Relaxed surfaces of IrBMn3 (Pm-3m)

Miller indices refer to the conventional cell with roughly a = 3.9 Å. A slab's termination, or an adsorbate's site, needn't be the most stable one. Unless it was free, the lattice is the bulk crystal's, which may come from another functional.

A (110) slab (8 B, 8 Ir and 24 Mn atoms), relaxed in r2SCAN with the first 16 atoms held:
40
Lattice="5.545 0 0 0 8.1136 0 0 0 25.4099" pbc="T T F"
Mn 2.772 0.01 11.319
Ir 0 0.081 11.319
B 2.772 2.102 11.319
Ir 0 4.137 11.319
Mn 2.772 4.067 11.319
B 2.772 6.159 11.319
Mn 1.386 1.946 12.705
Mn 4.159 1.946 12.705
Mn 1.386 6.003 12.705
Mn 4.159 6.003 12.705
Mn 0 0.01 14.091
Ir 2.772 0.081 14.091
B 0 2.102 14.091
Mn 0 4.067 14.091
Ir 2.772 4.137 14.091
B 0 6.159 14.091
Mn 4.347 1.995 7.27
Mn 4.347 6.052 7.27
B 2.405 2.117 8.195
B 2.405 6.174 8.195
Ir 2.858 0.072 8.509
Ir 2.858 4.128 8.509
Mn 0.109 0.001 8.688
Mn 0.109 4.058 8.688
Mn 4.215 1.995 9.946
Mn 4.215 6.052 9.946
Mn 1.301 1.96 9.993
Mn 1.301 6.017 9.993
Mn 4.073 1.96 15.417
Mn 4.073 6.017 15.417
Mn 1.443 1.995 15.464
Mn 1.443 6.052 15.464
Mn 2.881 0.001 16.722
Mn 2.881 4.058 16.722
Ir 0.085 0.072 16.901
Ir 0.085 4.128 16.901
B 5.177 2.117 17.215
B 5.177 6.174 17.215
Mn 1.574 1.995 18.14
Mn 1.574 6.052 18.14

A (110) slab (8 B, 8 Ir and 24 Mn atoms), relaxed in r2SCAN with the first 20 atoms held:
40
Lattice="5.545 0 0 0 8.1136 0 0 0 24.0237" pbc="T T F"
Mn 2.772 0.01 9.932
Ir 0 0.081 9.932
B 2.772 2.102 9.932
Ir 0 4.137 9.932
Mn 2.772 4.067 9.932
B 2.772 6.159 9.932
Mn 1.386 1.946 11.319
Mn 4.159 1.946 11.319
Mn 1.386 6.003 11.319
Mn 4.159 6.003 11.319
Mn 0 0.01 12.705
Ir 2.772 0.081 12.705
B 0 2.102 12.705
Mn 0 4.067 12.705
Ir 2.772 4.137 12.705
B 0 6.159 12.705
Mn 1.386 1.946 14.091
Mn 4.159 1.946 14.091
Mn 1.386 6.003 14.091
Mn 4.159 6.003 14.091
B 0 2.053 6.877
B 0 6.11 6.877
Mn 0 4.031 7.355
Mn 0 8.088 7.355
Ir 2.772 4.014 7.451
Ir 2.772 8.071 7.451
Mn 1.384 1.963 8.448
Mn 4.161 1.963 8.448
Mn 1.384 6.02 8.448
Mn 4.161 6.02 8.448
Mn 2.772 4.026 15.334
Mn 2.772 8.083 15.334
Ir 0 0.014 15.61
B 2.772 2.066 15.613
Ir 0 4.071 15.61
B 2.772 6.122 15.613
Mn 1.239 1.983 16.841
Mn 4.306 1.983 16.841
Mn 1.239 6.04 16.841
Mn 4.306 6.04 16.841

A (100) slab (4 B, 4 Ir and 12 Mn atoms, net moment 0.7 μB), relaxed in r2SCAN with the first 10 atoms held:
20
Lattice="3.9209 0 0 0 3.9209 0 0 0 28.5823" pbc="T T F"
Mn 1.96 1.96 11.217
Ir 0 0 11.287
Mn 1.96 0 13.153
Mn 0 1.96 13.153
B 1.96 1.96 13.309
Ir 0 0 15.344
Mn 1.96 1.96 15.274
Mn 1.96 0 17.21
Mn 0 1.96 17.21
B 1.96 1.96 17.366
Mn 1.96 1.96 7.025
Ir 0 0 7.339
Mn 1.96 0 9.071
Mn 0 1.96 9.071
B 1.96 1.96 9.236
Ir 0 0 19.33
Mn 1.96 1.96 19.343
Mn 1.96 0 21.078
Mn 0 1.96 21.078
B 1.96 1.96 21.732

A (221) slab (16 B, 16 Ir and 48 Mn atoms, net moment 0.6 μB), relaxed in r2SCAN with the first 34 atoms held:
80
Lattice="9.0113 0 0 -3.412 10.552 0 0 0 24.8645" pbc="T T F"
Mn 6.461 2.089 10.469
Ir 5.672 4.748 10.492
Mn 4.755 7.365 10.469
Ir 3.966 10.024 10.492
Mn 4.552 0.015 11.095
B -0.667 2.698 11.146
Mn 3.699 2.653 11.095
Mn 2.846 5.291 11.095
Mn 1.993 7.929 11.095
B -2.372 7.974 11.146
Ir 2.019 0.653 11.804
Mn 1.103 3.27 11.781
Ir 0.313 5.929 11.804
Mn -0.603 8.546 11.781
Mn 8.205 1.196 12.407
Mn 7.352 3.834 12.407
Mn 6.499 6.472 12.407
Mn 5.646 9.11 12.407
B 2.986 3.879 12.457
B 1.28 9.155 12.457
Ir 5.672 1.834 13.116
Mn 4.755 4.451 13.093
Ir 3.966 7.11 13.116
Mn 3.049 9.727 13.093
Mn 2.846 2.377 13.719
Mn 1.993 5.015 13.719
Mn 1.14 7.653 13.719
Mn 0.287 10.291 13.719
B 6.639 5.06 13.769
B 4.933 10.336 13.769
Mn 1.103 0.357 14.405
Ir 0.313 3.015 14.427
Mn -0.603 5.633 14.405
Ir -1.393 8.291 14.427
Mn 1.193 2.422 7.292
Mn 0.075 4.824 7.282
Mn 0.309 0.097 7.434
Ir 7.629 2.38 7.933
Ir -2.314 7.973 7.912
Mn 6.501 5.223 7.999
B -1.236 9.677 8.003
B -0.602 6.739 8.084
Mn 4.179 8.709 8.111
Mn 3.493 5.932 8.505
Mn 2.032 10.418 8.492
Mn 4.577 3.258 8.573
B 7.553 0.49 8.704
B 2.189 8.14 8.774
Ir 0.2 8.595 9.072
Mn 2.717 0.851 9.21
Ir 2.052 3.737 9.176
Mn 1.055 6.164 9.326
B 4.668 1.467 9.586
Mn -0.739 4.095 9.734
Mn 0.248 1.538 9.828
Mn -2.528 9.531 9.89
Mn -1.547 6.574 10.015
Mn 6.718 3.449 15.001
Mn 5.741 6.356 14.99
Mn 7.298 0.878 15.061
Mn 4.754 8.812 15.092
B 3.01 1.084 15.269
Mn 3.123 6.739 15.391
B 1.296 6.005 15.465
Ir 4.108 4.181 15.603
Ir 2.164 9.368 15.727
Mn 4.932 1.58 15.766
B 2.267 4.762 16.115
Mn 1.957 2.489 16.368
Mn 0.208 7.492 16.373
Mn -0.462 10.013 16.398
Mn 0.229 4.567 16.534
Ir 0.411 0.284 16.776
B 5.669 4.436 16.79
B 3.212 8.148 16.897
Ir 7.117 5.717 16.986
Mn -2.376 8.291 16.955
Mn 8.116 2.415 17.128
Mn 4.492 6.348 17.436
Mn 3.764 10.139 17.595

A (310) slab (18 B, 18 Ir and 54 Mn atoms), relaxed in r2SCAN with the first 34 atoms held:
90
Lattice="8.1136 0 0 0 12.3989 0 0 0 25.479" pbc="T T F"
Mn 1.946 1.86 10.88
Mn 6.003 1.86 10.88
Mn 1.946 8.059 10.88
Mn 6.003 8.059 10.88
Mn 0.01 0 11.5
B 2.102 0 11.5
Mn 4.067 0 11.5
B 6.159 0 11.5
Ir 0.081 6.199 11.5
Ir 4.137 6.199 11.5
Mn 1.946 4.34 12.12
Mn 6.003 4.34 12.12
Mn 1.946 10.539 12.12
Mn 6.003 10.539 12.12
Ir 0.081 2.48 12.74
Ir 4.137 2.48 12.74
Mn 0.01 8.679 12.74
B 2.102 8.679 12.74
Mn 4.067 8.679 12.74
B 6.159 8.679 12.74
Mn 1.946 0.62 13.359
Mn 6.003 0.62 13.359
Mn 1.946 6.819 13.359
Mn 6.003 6.819 13.359
Mn 0.01 4.96 13.979
B 2.102 4.96 13.979
Mn 4.067 4.96 13.979
B 6.159 4.96 13.979
Ir 0.081 11.159 13.979
Ir 4.137 11.159 13.979
Mn 1.946 3.1 14.599
Mn 6.003 3.1 14.599
Mn 1.946 9.299 14.599
Mn 6.003 9.299 14.599
Mn 1.682 0.385 6.928
Mn 3.752 2.866 7.205
B 2.083 10.849 7.358
B 6.134 10.976 7.562
Mn 8.07 11.021 7.944
Mn 4.032 11.098 7.945
Ir 5.236 4.827 7.989
Mn 7.876 4.956 8.023
Mn 6.26 2.163 8.092
B 3.229 4.993 8.244
B 6.28 6.729 8.259
Mn 5.986 9.072 8.381
Mn 2.049 9.165 8.529
B 2.176 1.505 8.7
Ir 1.809 3.534 8.679
Mn 4.112 7.127 9.041
Ir 0.197 1.098 9.071
Ir 4.111 1.062 9.051
Mn 8.065 7.514 9.191
B 6.199 3.764 9.525
Mn 6.107 11.726 9.516
Mn 2.014 11.629 9.58
Mn 1.921 5.794 9.761
Mn 6.236 5.734 10.097
Ir 4.11 9.725 10.156
Mn 4.034 3.77 10.297
Ir 0.078 9.829 10.258
Mn 8.081 3.655 10.47
Mn 4.024 1.305 15.009
Mn 8.092 1.19 15.182
Ir 4.135 7.529 15.221
Ir 0.053 7.633 15.323
Mn 2.178 11.624 15.382
Mn 5.978 11.564 15.718
Mn 6.071 5.729 15.899
B 2.143 1.196 15.955
Mn 2.049 5.632 15.963
Mn 4.008 9.845 16.288
Ir 0.053 3.897 16.428
Ir 4.253 3.861 16.407
Mn 0.055 10.231 16.437
Ir 5.867 1.426 16.799
B 6.232 3.455 16.779
Mn 6.106 8.193 16.95
Mn 1.929 8.287 17.098
B 2.223 10.629 17.22
B 7.287 12.366 17.235
Mn 2.203 2.798 17.387
Mn 3.821 0 17.455
Ir 1.18 0.133 17.491
Mn 4.013 6.338 17.535
Mn 8.089 6.26 17.534
B 2.077 6.382 17.917
B 6.14 6.509 18.121
Mn 7.809 2.093 18.274
Mn 5.736 4.574 18.552

A (100) slab (16 B, 16 Ir and 48 Mn atoms, net moment 0.6 μB), relaxed in r2SCAN with the first 40 atoms held:
80
Lattice="7.8418 0 0 -3.9209 7.8418 0 0 0 28.5823" pbc="T T F"
Mn 1.96 1.96 11.217
Mn 5.881 1.96 11.217
Mn -1.96 5.881 11.217
Mn 1.96 5.881 11.217
Ir 0 0 11.287
Ir 3.921 0 11.287
Ir 0 3.921 11.287
Ir 3.921 3.921 11.287
Mn 1.96 0 13.153
Mn 5.881 0 13.153
Mn 0 1.96 13.153
Mn 3.921 1.96 13.153
Mn -1.96 3.921 13.153
Mn 1.96 3.921 13.153
Mn 0 5.881 13.153
Mn 3.921 5.881 13.153
B 1.96 1.96 13.309
B 5.881 1.96 13.309
B -1.96 5.881 13.309
B 1.96 5.881 13.309
Ir 0 0 15.344
Ir 3.921 0 15.344
Mn 1.96 1.96 15.274
Mn 5.881 1.96 15.274
Ir 0 3.921 15.344
Ir 3.921 3.921 15.344
Mn -1.96 5.881 15.274
Mn 1.96 5.881 15.274
Mn 1.96 0 17.21
Mn 5.881 0 17.21
Mn 0 1.96 17.21
Mn 3.921 1.96 17.21
Mn -1.96 3.921 17.21
Mn 1.96 3.921 17.21
Mn 0 5.881 17.21
Mn 3.921 5.881 17.21
B 1.96 1.96 17.366
B 5.881 1.96 17.366
B -1.96 5.881 17.366
B 1.96 5.881 17.366
Mn -0.571 2.699 6.32
Mn 3.35 5.143 6.32
Mn 2.363 2.387 6.985
Mn -1.558 5.455 6.985
Ir 4.237 0 7.35
Ir 7.204 0 7.261
Ir 4.868 3.246 7.259
Ir 0.947 4.596 7.259
B 5.698 1.415 7.351
B 1.777 6.427 7.351
Mn 1.75 0 8.284
Mn -0.121 1.984 9.099
Mn 3.8 5.858 9.099
B 1.917 1.819 9.164
B -2.004 6.022 9.164
Mn 3.972 1.869 9.27
Mn 0.051 5.973 9.27
Mn 1.929 3.885 9.417
Mn 5.85 3.956 9.417
Mn 5.901 0 9.461
Ir 0 0 19.331
Ir 3.92 0 19.33
Mn 1.96 1.959 19.342
Mn 5.881 1.962 19.343
Ir 0 3.921 19.333
Ir 3.921 3.921 19.333
Mn -1.961 5.883 19.342
Mn 1.96 5.88 19.343
Mn 1.96 0 21.078
Mn 5.881 0 21.077
Mn 0 1.96 21.079
Mn 3.921 1.96 21.079
Mn -1.961 3.921 21.078
Mn 1.96 3.921 21.078
Mn 0 5.882 21.079
Mn 3.921 5.882 21.079
B 1.96 1.96 21.733
B 5.881 1.96 21.732
B -1.961 5.882 21.733
B 1.96 5.882 21.732
